Relaxed surfaces of AuCoS2 (R-3m)

Miller indices refer to the conventional cell with roughly a = 3.4 Å, c = 20.8 Å. A slab's termination, or an adsorbate's site, needn't be the most stable one. Unless it was free, the lattice is the bulk crystal's, which may come from another functional.

A (01-12) slab (6 Au, 6 Co and 12 S atoms), relaxed in r2SCAN:
24
Lattice="3.3579 0 0 0 7.1686 0 0 0 29.4696" pbc="T T F"
S 0 3.307 7.231
Co 1.679 2.042 7.884
Au 0 5.488 7.963
S 0 0.61 8.331
S 1.679 2.563 9.959
Co 0 1.235 10.532
Au 1.679 4.815 10.487
S 1.679 7.032 11.163
S 0 1.793 12.711
Co 1.679 0.433 13.332
Au 0 4.019 13.344
S 0 6.247 13.963
S 1.679 1.012 15.506
Au 1.679 3.24 16.126
Co 0 6.826 16.137
S 1.679 5.467 16.759
S 0 0.227 18.307
Co 1.679 6.024 18.937
Au 0 2.444 18.982
S 0 4.697 19.511
S 1.679 6.649 21.139
Au 1.679 1.771 21.506
Co 0 5.217 21.586
S 1.679 3.952 22.238
